Relaxed surfaces of SiO2 (P41212)

Miller indices refer to the conventional cell with roughly a = 5.0 Å, c = 6.9 Å. A slab's termination, or an adsorbate's site, needn't be the most stable one. Unless it was free, the lattice is the bulk crystal's, which may come from another functional.

A (112) slab (40 O and 20 Si atoms), relaxed in r2SCAN with the first 21 atoms held:
60
Lattice="7.048 0 0 0 9.8809 0 0 0 25.4439" pbc="T T F"
Si 2.127 3.553 10.602
Si 1.397 8.494 10.602
Si 3.524 0.822 10.859
O 3.065 2.347 11.117
O 2.303 9.699 11.174
O 1.221 4.104 11.818
O 0.459 7.958 11.8
O 4.745 0.489 11.857
O 3.983 6.516 11.875
O 5.827 4.775 12.5
O 6.589 2.246 12.558
Si 0 3.771 12.816
Si 5.651 1.04 13.072
Si 4.921 5.98 13.072
Si 0 8.19 13.328
O 5.827 7.185 13.644
O 6.589 9.714 13.587
O 4.745 1.59 14.288
O 0.459 4.002 14.345
O 3.983 5.444 14.27
O 1.221 7.856 14.327
O 0.669 2.856 6.848
O 4.634 5.693 6.865
O 1.215 9.328 6.927
O 3.876 1.75 6.965
O 6.647 7.293 7.644
O 5.745 9.757 7.583
Si 0.004 8.846 7.865
Si 5.658 6.071 8.033
Si 4.847 1.126 8.077
Si 0.057 3.251 8.276
O 6.592 4.789 8.404
O 5.842 2.289 8.644
O 3.997 0.582 9.355
O 4.848 6.539 9.388
O 0.422 9.022 9.443
O 1.154 3.019 9.454
O 3.069 4.759 10.119
O 2.342 7.304 10.051
Si 3.561 6.28 10.311
O 2.285 2.167 15.24
O 3.176 9.624 15.344
Si 3.645 1.3 15.414
Si 1.247 3.351 15.585
Si 2.094 8.426 15.576
Si 3.359 5.623 15.736
O 2.939 7.13 16.076
O 2.181 4.584 16.16
O 0.083 2.778 16.589
O 4.454 1.824 16.743
O 4.604 5.377 16.83
O 1.123 8.905 16.751
Si 5.946 1.964 17.387
O 5.958 7.717 17.464
Si 5.584 6.231 17.713
O 6.385 0.483 17.801
Si 0.121 8.931 18.049
O 5.743 2.87 18.745
O 6.132 5.439 18.966
Si 5.986 3.994 19.869

A (112) slab (40 O and 20 Si atoms), relaxed in r2SCAN with the first 21 atoms held:
60
Lattice="7.048 0 0 0 9.8809 0 0 0 25.4439" pbc="T T F"
Si 2.127 3.553 10.602
Si 1.397 8.494 10.602
Si 3.524 0.822 10.859
O 3.065 2.347 11.117
O 2.303 9.699 11.174
O 1.221 4.104 11.818
O 0.459 7.958 11.8
O 4.745 0.489 11.857
O 3.983 6.516 11.875
O 5.827 4.775 12.5
O 6.589 2.246 12.558
Si 0 3.771 12.816
Si 5.651 1.04 13.072
Si 4.921 5.98 13.072
Si 0 8.19 13.328
O 5.827 7.185 13.644
O 6.589 9.714 13.587
O 4.745 1.59 14.288
O 0.459 4.002 14.345
O 3.983 5.444 14.27
O 1.221 7.856 14.327
O 0.617 2.931 6.837
O 4.634 5.665 6.888
O 1.247 9.281 6.939
O 3.904 1.739 6.956
O 5.756 9.747 7.585
O 6.65 7.28 7.654
Si 0.013 8.831 7.863
Si 4.863 1.116 8.08
Si 5.654 6.07 8.054
Si 0.043 3.268 8.294
O 6.577 4.799 8.479
O 5.849 2.281 8.663
O 3.999 0.581 9.354
O 1.166 3.016 9.444
O 4.831 6.564 9.389
O 0.425 9.023 9.442
O 3.072 4.758 10.122
O 2.331 7.298 10.054
Si 3.554 6.282 10.314
O 2.284 2.166 15.241
O 3.176 9.624 15.345
Si 3.645 1.3 15.414
Si 1.247 3.352 15.585
Si 2.094 8.425 15.575
Si 3.359 5.623 15.735
O 2.939 7.131 16.076
O 2.181 4.585 16.16
O 0.083 2.779 16.59
O 4.454 1.826 16.743
O 4.605 5.377 16.83
O 1.122 8.903 16.751
Si 5.946 1.965 17.386
O 5.961 7.714 17.468
Si 5.587 6.228 17.713
O 6.384 0.482 17.798
Si 0.121 8.932 18.048
O 5.744 2.867 18.747
O 6.135 5.435 18.964
Si 5.988 3.991 19.87

A (110) slab (24 O and 12 Si atoms), relaxed in r2SCAN with the first 12 atoms held:
36
Lattice="6.9251 0 0 0 7.048 0 0 0 23.5299" pbc="T T F"
O 5.672 3.065 10.384
O 1.253 3.983 10.384
Si 3.463 0 10.559
Si 0 3.524 11.29
O 2.21 0.459 11.466
O 4.715 6.589 11.466
O 0.479 2.303 12.228
O 6.447 4.745 12.228
Si 1.731 1.397 12.687
Si 5.194 5.651 12.687
O 2.984 2.303 13.146
O 3.941 4.745 13.146
O 6.724 0.398 6.463
Si 0.596 0.258 7.743
O 2.153 0.987 7.814
O 4.719 2.435 7.819
Si 3.15 2.146 8.171
O 2.486 3.592 8.273
O 0.866 5.785 8.387
O 6.76 1.041 9.091
Si 1.882 4.827 9.141
Si 5.491 1.975 9.184
O 3.936 1.321 9.682
O 3.098 5.777 9.667
O 1.16 0.435 13.923
O 5.728 6.43 13.962
Si 3.226 3.669 14.131
O 2.114 4.794 14.68
Si 6.643 0.217 14.958
Si 2.081 6.349 15.149
O 3.369 0.195 15.31
O 3.836 2.962 15.403
O 5.79 1.402 15.514
O 0.698 6.493 15.995
Si 4.218 1.514 16.166
O 3.998 1.381 17.653

A (101) slab (24 O and 12 Si atoms), relaxed in r2SCAN:
36
Lattice="4.9837 0 0 0 8.532 0 0 0 25.4327" pbc="T T F"
O 1.154 3.321 7.914
O 3.879 7.84 8.173
O 2.984 5.303 8.449
O 1.923 1.07 8.618
Si 3.434 0.74 8.653
O 0.53 5.908 8.727
Si 1.537 4.635 8.766
O 4.408 1.877 9.037
Si 4.019 6.4 8.99
Si 1.024 2.324 9.387
O 1.446 3.789 10.167
O 3.717 6.847 10.507
O 1.067 1.471 10.853
O 3.854 4.815 12.146
Si 3.499 6.364 12.051
Si 1.477 1.882 12.357
O 3.018 2.359 12.421
O 1.957 6.644 12.432
O 0.526 3.011 13.012
O 4.449 7.257 13.001
Si 3.968 3.488 13.075
O 1.362 0.554 13.287
Si 1.007 7.538 13.382
O 3.559 3.898 14.58
O 1.225 7.054 14.925
O 3.938 1.581 15.266
Si 3.516 3.046 16.046
O 1.917 3.493 16.396
Si 1.527 7.501 16.443
Si 4.029 0.734 16.667
O 3.022 7.993 16.706
O 4.414 4.3 16.815
Si 0.942 4.63 16.78
O 0.492 0.066 16.984
O 1.387 6.061 17.26
O 3.646 2.049 17.519

A (111) slab (32 O and 16 Si atoms), relaxed in r2SCAN with the first 21 atoms held:
48
Lattice="7.048 0 0 3.524 7.7702 0 0 0 27.5252" pbc="T T F"
O 7.507 1.56 11.243
O 3.065 5.136 11.849
O 8.269 7.025 11.955
Si 3.524 3.609 12.089
O 2.303 0.108 12.389
Si 1.397 1.433 12.548
O 2.303 2.757 12.707
Si 7.048 7.026 13.008
O 4.745 3.61 13.141
O 6.589 5.499 13.247
O 7.507 1.305 13.854
Si 5.651 4.518 14.119
O 7.507 7.732 14.384
O 6.589 3.538 14.99
O 4.745 5.427 15.096
Si 7.048 2.011 15.23
O 9.351 6.28 15.53
Si 8.445 7.604 15.689
O 5.827 1.159 15.848
Si 3.524 5.428 16.149
O 1.221 2.012 16.282
O 3.681 0.337 7.617
Si 2.565 0.069 8.593
O 5.792 4.263 8.648
O 1.21 0.895 8.797
O 5.813 1.734 9.384
Si 6.681 5.151 9.736
O 6.068 6.654 9.69
Si 7.048 0.84 9.879
Si 5.364 3.197 9.86
O 8.286 5.302 9.869
O 10.151 7.085 10.117
O 3.932 3.011 10.613
O 6.246 4.111 10.933
Si 9.185 6.119 10.96
O 2.792 4.11 16.796
O 7.526 7.67 17.001
O 4.307 6.264 17.407
Si 1.757 2.958 17.466
O 7.448 3.393 18.207
Si 3.776 0.828 18.342
O 2.64 1.958 18.359
Si 5.448 6.029 18.521
O 5.131 1.672 18.675
O 5.428 4.541 18.999
O 6.375 7.225 19.035
Si 6.191 2.965 19.292
O 6.59 2.688 20.726
